Relaxed structures: Mo(110) on La2SiO5(−101) (X1 oxyorthosilicate structure)

The metal film is strained to fit the substrate, and the learned potential PET-MAD placed it. DFT then relaxed the substrate's upper half and the film's two nearest planes, with the rest of the film rigid.

The substrate's slab alone (32 La, 80 O and 16 Si atoms), relaxed in r2SCAN+rVV10:
128
Lattice="0 7.4629 0 -19.4094 0 0 0 0 31.3722" pbc="T T F"
O -10.854 0.617 5.5
O -1.15 0.617 5.5
O -14.303 3.894 5.762
O -4.599 3.894 5.762
O -16.841 2.738 5.928
O -7.136 2.738 5.928
O -12.169 5.598 6.047
O -2.465 5.598 6.047
O -16.858 6.543 6.165
O -7.154 6.543 6.165
La -18.278 0.905 6.425
La -8.573 0.905 6.425
La -12.216 2.685 6.361
La -2.511 2.685 6.361
Si -11.403 6.926 6.542
Si -1.699 6.926 6.542
Si -15.403 3.066 6.633
Si -5.698 3.066 6.633
La -14.547 6.151 6.825
La -4.842 6.151 6.825
La -18.116 4.7 6.858
La -8.412 4.7 6.858
O -9.968 2.878 7.126
O -0.263 2.878 7.126
O -14.626 1.775 7.206
O -4.922 1.775 7.206
O -10.046 6.518 7.402
O -0.341 6.518 7.402
O -12.476 0.322 7.454
O -2.771 0.322 7.454
O -15.847 4.211 7.765
O -6.142 4.211 7.765
O -12.368 3.203 8.635
O -2.663 3.203 8.635
O -18.174 0.986 8.927
O -8.469 0.986 8.927
O -15.762 7.144 8.937
O -6.057 7.144 8.937
O -13.64 5.603 9.116
O -3.936 5.603 9.116
O -18.331 4.664 9.195
O -8.627 4.664 9.195
La -13.679 1.091 9.443
La -3.975 1.091 9.443
La -10.063 2.798 9.576
La -0.358 2.798 9.576
Si -12.899 4.317 9.734
Si -3.194 4.317 9.734
Si -16.83 0.577 9.789
Si -7.126 0.577 9.789
La -9.979 6.537 9.946
La -0.274 6.537 9.946
La -16.055 4.889 10.086
La -6.351 4.889 10.086
O -11.371 0.945 10.34
O -1.666 0.945 10.34
O -16.083 1.868 10.385
O -6.379 1.868 10.385
O -13.946 3.455 10.637
O -4.241 3.455 10.637
O -11.535 4.703 10.556
O -1.83 4.703 10.556
O -17.392 6.955 10.896
O -7.688 6.955 10.896
O -13.794 0.476 11.825
O -4.089 0.476 11.825
O -17.276 3.997 12.092
O -7.572 3.997 12.092
O -9.983 2.757 12.171
O -0.278 2.757 12.171
O -15.14 5.586 12.337
O -5.435 5.586 12.337
O -10.145 6.51 12.378
O -0.44 6.51 12.378
La -15.164 2.565 12.633
La -5.459 2.565 12.633
La -11.531 0.919 12.777
La -1.827 0.919 12.777
Si -14.383 6.872 12.933
Si -4.678 6.872 12.933
Si -18.325 3.138 12.997
Si -8.62 3.138 12.997
La -11.453 4.66 13.149
La -1.749 4.66 13.149
La -17.542 6.366 13.277
La -7.837 6.366 13.277
O -12.889 2.792 13.524
O -3.185 2.792 13.524
O -17.587 1.849 13.611
O -7.882 1.849 13.611
O -15.453 0.316 13.773
O -5.749 0.316 13.773
O -13.049 6.458 13.808
O -3.345 6.458 13.808
O -18.853 4.252 14.097
O -9.149 4.252 14.097
O -15.372 3.244 14.95
O -5.667 3.244 14.95
O -11.472 0.939 15.321
O -1.767 0.939 15.321
O -18.752 7.122 15.27
O -9.047 7.122 15.27
O -16.592 5.681 15.511
O -6.887 5.681 15.511
O -11.543 4.575 15.602
O -1.838 4.575 15.602
La -16.675 1.304 15.895
La -6.971 1.304 15.895
La -13.104 2.756 15.861
La -3.399 2.756 15.861
Si -15.816 4.388 16.082
Si -6.112 4.388 16.082
Si -10.115 0.525 16.181
Si -0.411 0.525 16.181
La -12.947 6.553 16.301
La -3.242 6.553 16.301
La -19.009 4.769 16.372
La -9.305 4.769 16.372
O -14.366 0.915 16.554
O -4.661 0.915 16.554
O -19.047 1.847 16.677
O -9.342 1.847 16.677
O -14.38 4.715 16.789
O -4.676 4.715 16.789
O -16.913 3.557 16.953
O -7.208 3.557 16.953
O -10.67 6.842 17.226
O -0.965 6.842 17.226

The strained film alone (84 Mo atoms), relaxed in r2SCAN+rVV10:
84
Lattice="0 7.4629 0 -19.4094 0 0 0 0 31.3722" pbc="T T F"
Mo -18.538 0.861 19.349
Mo -15.765 0.861 19.349
Mo -12.993 0.861 19.349
Mo -10.22 0.861 19.349
Mo -7.447 0.861 19.349
Mo -4.674 0.861 19.349
Mo -1.901 0.861 19.349
Mo -16.69 3.349 19.349
Mo -13.917 3.349 19.349
Mo -11.144 3.349 19.349
Mo -8.371 3.349 19.349
Mo -5.599 3.349 19.349
Mo -2.826 3.349 19.349
Mo -0.053 3.349 19.349
Mo -17.614 5.837 19.349
Mo -14.841 5.837 19.349
Mo -12.068 5.837 19.349
Mo -9.296 5.837 19.349
Mo -6.523 5.837 19.349
Mo -3.75 5.837 19.349
Mo -0.977 5.837 19.349
Mo -17.615 2.104 21.496
Mo -14.842 2.104 21.496
Mo -12.07 2.104 21.496
Mo -9.297 2.104 21.496
Mo -6.524 2.104 21.496
Mo -3.751 2.104 21.496
Mo -0.979 2.104 21.496
Mo -18.54 4.592 21.496
Mo -15.767 4.592 21.496
Mo -12.994 4.592 21.496
Mo -10.221 4.592 21.496
Mo -7.448 4.592 21.496
Mo -4.676 4.592 21.496
Mo -1.903 4.592 21.496
Mo -16.691 7.079 21.496
Mo -13.918 7.079 21.496
Mo -11.145 7.079 21.496
Mo -8.373 7.079 21.496
Mo -5.6 7.079 21.496
Mo -2.827 7.079 21.496
Mo -0.054 7.079 21.496
Mo -18.538 0.861 23.729
Mo -15.765 0.861 23.729
Mo -12.993 0.861 23.729
Mo -10.22 0.861 23.729
Mo -7.447 0.861 23.729
Mo -4.674 0.861 23.729
Mo -1.901 0.861 23.729
Mo -16.69 3.349 23.729
Mo -13.917 3.349 23.729
Mo -11.144 3.349 23.729
Mo -8.371 3.349 23.729
Mo -5.598 3.349 23.729
Mo -2.826 3.349 23.729
Mo -0.053 3.349 23.729
Mo -17.614 5.836 23.729
Mo -14.841 5.836 23.729
Mo -12.068 5.836 23.729
Mo -9.296 5.836 23.729
Mo -6.523 5.836 23.729
Mo -3.75 5.836 23.729
Mo -0.977 5.836 23.729
Mo -17.614 2.105 25.952
Mo -14.841 2.105 25.952
Mo -12.068 2.105 25.952
Mo -9.296 2.105 25.952
Mo -6.523 2.105 25.952
Mo -3.75 2.105 25.952
Mo -0.977 2.105 25.952
Mo -18.538 4.593 25.952
Mo -15.765 4.593 25.952
Mo -12.992 4.593 25.952
Mo -10.22 4.593 25.952
Mo -7.447 4.593 25.952
Mo -4.674 4.593 25.952
Mo -1.901 4.593 25.952
Mo -16.689 7.08 25.952
Mo -13.917 7.08 25.952
Mo -11.144 7.08 25.952
Mo -8.371 7.08 25.952
Mo -5.598 7.08 25.952
Mo -2.826 7.08 25.952
Mo -0.053 7.08 25.952
